Relaxed surfaces of Cd2TeSe (P-4m2)

Miller indices refer to the conventional cell with roughly a = 4.5 Å, c = 6.3 Å. A slab's termination, or an adsorbate's site, needn't be the most stable one. Unless it was free, the lattice is the bulk crystal's, which may come from another functional.

A (112) slab (14 Cd, 7 Se and 7 Te atoms), relaxed in r2SCAN+rVV10:
28
Lattice="6.2586 0 0 0 8.83 0 0 0 27.7826" pbc="T T F"
Te 0.105 4.465 6.792
Se 0.053 8.708 7.037
Cd 5.204 2.123 7.645
Cd 4.949 6.626 7.759
Cd 1.488 8.708 9.234
Cd 1.38 4.464 9.281
Te 3.053 2.201 9.383
Se 3.029 6.556 9.489
Se 6.196 4.35 11.565
Cd 4.642 6.506 11.624
Te 6.227 8.807 11.631
Cd 4.571 2.233 11.737
Cd 1.44 4.279 13.761
Se 3.039 2.155 13.891
Te 3.037 6.57 13.891
Cd 1.44 0.031 14.021
Cd 4.571 2.077 16.046
Te 6.227 4.333 16.152
Cd 4.642 6.634 16.158
Se 6.196 8.79 16.217
Se 3.029 6.584 18.293
Te 3.053 2.109 18.4
Cd 1.488 4.432 18.549
Cd 1.38 8.676 18.501
Cd 4.949 6.513 20.024
Cd 5.204 2.186 20.138
Se 0.053 4.432 20.746
Te 0.105 8.674 20.991

A (100) slab (8 Cd, 4 Se and 4 Te atoms), relaxed in r2SCAN+rVV10 with the first 8 atoms held:
16
Lattice="4.4255 0 0 0 6.2289 0 0 0 29.8693" pbc="T T F"
Te 0 0 11.616
Cd 2.213 1.668 11.616
Se 2.213 3.114 13.828
Cd 0 4.56 13.828
Te 0 0 16.041
Cd 2.213 1.668 16.041
Se 2.213 3.114 18.254
Cd 0 4.56 18.254
Te 0 6.123 6.813
Cd 2.213 1.229 7.756
Cd 0 4.697 9.214
Se 2.213 3.194 9.445
Te 0 0.016 20.502
Cd 2.213 1.737 20.56
Cd 0 4.16 22.311
Se 2.213 2.953 22.893

A (001) slab (12 Cd, 6 Se and 6 Te atoms), relaxed in r2SCAN+rVV10 with the first 14 atoms held:
24
Lattice="6.2586 0 0 0 6.2586 0 0 0 33.0666" pbc="T T F"
Te 0 0 11.75
Te 3.129 3.129 11.75
Cd 1.565 1.565 13.419
Cd 4.694 4.694 13.419
Se 3.129 0 14.865
Se 0 3.129 14.865
Cd 4.694 1.565 16.311
Cd 1.565 4.694 16.311
Te 0 0 17.979
Te 3.129 3.129 17.979
Cd 1.565 1.565 19.648
Cd 4.694 4.694 19.648
Se 3.129 0 21.094
Se 0 3.129 21.094
Cd 4.694 4.694 8.385
Se 2.96 0.169 8.485
Se 0.169 2.96 8.485
Cd 4.694 1.565 10.015
Cd 1.565 4.694 10.015
Cd 4.694 1.565 22.599
Cd 1.565 4.694 22.599
Te 3.414 3.414 24.348
Te 5.974 5.974 24.348
Cd 1.565 1.565 24.481

A (100) slab (16 Cd, 8 Se and 8 Te atoms), relaxed in r2SCAN+rVV10:
32
Lattice="4.4255 0 0 0 12.4577 0 0 0 32.0821" pbc="T T F"
Te 0 12.352 6.699
Cd 2.213 1.079 7.733
Cd 0 10.618 8.951
Se 2.213 9.206 9.065
Se 2.213 3.143 9.373
Cd 0 4.406 9.883
Te 0 12.431 11.308
Cd 2.213 8.211 11.417
Cd 2.213 1.618 11.694
Te 0 6.435 11.665
Cd 0 10.944 13.666
Se 2.213 3.191 13.817
Se 2.213 9.465 13.77
Cd 0 4.678 13.86
Te 0 0.091 15.969
Cd 2.213 8.019 15.984
Cd 2.213 1.79 16.098
Te 0 6.32 16.113
Cd 0 10.907 18.222
Se 2.213 3.236 18.312
Se 2.213 9.42 18.265
Cd 0 4.715 18.416
Te 0 0.206 20.417
Cd 2.213 7.847 20.388
Cd 2.213 1.982 20.665
Te 0 6.202 20.775
Cd 0 10.635 22.199
Se 2.213 9.372 22.709
Se 2.213 2.977 23.017
Cd 0 4.389 23.131
Cd 2.213 7.308 24.349
Te 0 6.123 25.383

A (001) slab (12 Cd, 6 Se and 6 Te atoms), relaxed in r2SCAN+rVV10:
24
Lattice="6.2586 0 0 0 6.2586 0 0 0 33.0666" pbc="T T F"
Te 0 0 6.655
Cd 1.196 1.196 8.725
Cd 5.063 5.063 8.725
Se 3.129 0 10.139
Se 0 3.129 10.139
Cd 4.654 1.604 11.636
Cd 1.604 4.654 11.636
Te 0 0 13.296
Te 3.129 3.129 13.392
Cd 1.537 1.537 15.051
Cd 4.722 4.722 15.051
Se 3.129 0 16.533
Se 0 3.129 16.533
Cd 4.666 1.592 18.015
Cd 1.592 4.666 18.015
Te 0 0 19.675
Te 3.129 3.129 19.77
Cd 1.525 1.525 21.431
Cd 4.734 4.734 21.431
Se 3.129 0 22.928
Se 0 3.129 22.928
Cd 4.325 1.933 24.342
Cd 1.933 4.325 24.342
Te 3.129 3.129 26.412

A (112) slab (20 Cd, 10 Se and 10 Te atoms), relaxed in r2SCAN+rVV10 with the first 10 atoms held:
40
Lattice="6.2586 0 0 0 8.83 0 0 0 34.405" pbc="T T F"
Cd 1.565 0.026 13.97
Cd 4.694 2.066 16.02
Te 0 4.352 16.099
Se 0 8.767 16.099
Cd 4.694 6.638 16.178
Cd 1.565 8.678 18.227
Te 3.129 2.134 18.306
Se 3.129 6.549 18.306
Cd 1.565 4.42 18.385
Cd 4.694 6.46 20.435
Te 0.194 4.466 6.768
Se 0.138 8.705 7.001
Cd 5.296 2.123 7.619
Cd 5.037 6.625 7.738
Cd 1.574 8.705 9.194
Cd 1.476 4.463 9.255
Te 3.143 2.196 9.355
Se 3.119 6.557 9.472
Se 0.023 4.343 11.534
Cd 4.741 6.506 11.603
Te 0.063 8.808 11.594
Cd 4.655 2.226 11.712
Cd 1.516 4.28 13.732
Se 3.13 2.166 13.875
Te 3.132 6.556 13.872
Se 0.001 4.32 20.53
Te 0.003 8.76 20.533
Cd 4.645 2.205 20.673
Cd 1.526 4.259 22.693
Te 3.192 6.508 22.811
Cd 1.612 8.81 22.802
Se 3.153 2.143 22.871
Se 6.248 8.758 24.933
Te 0.013 4.289 25.05
Cd 4.605 2.023 25.15
Cd 4.703 6.61 25.211
Cd 1.907 8.69 26.667
Cd 2.167 4.363 26.786
Se 3.267 6.611 27.404
Te 3.323 2.019 27.637
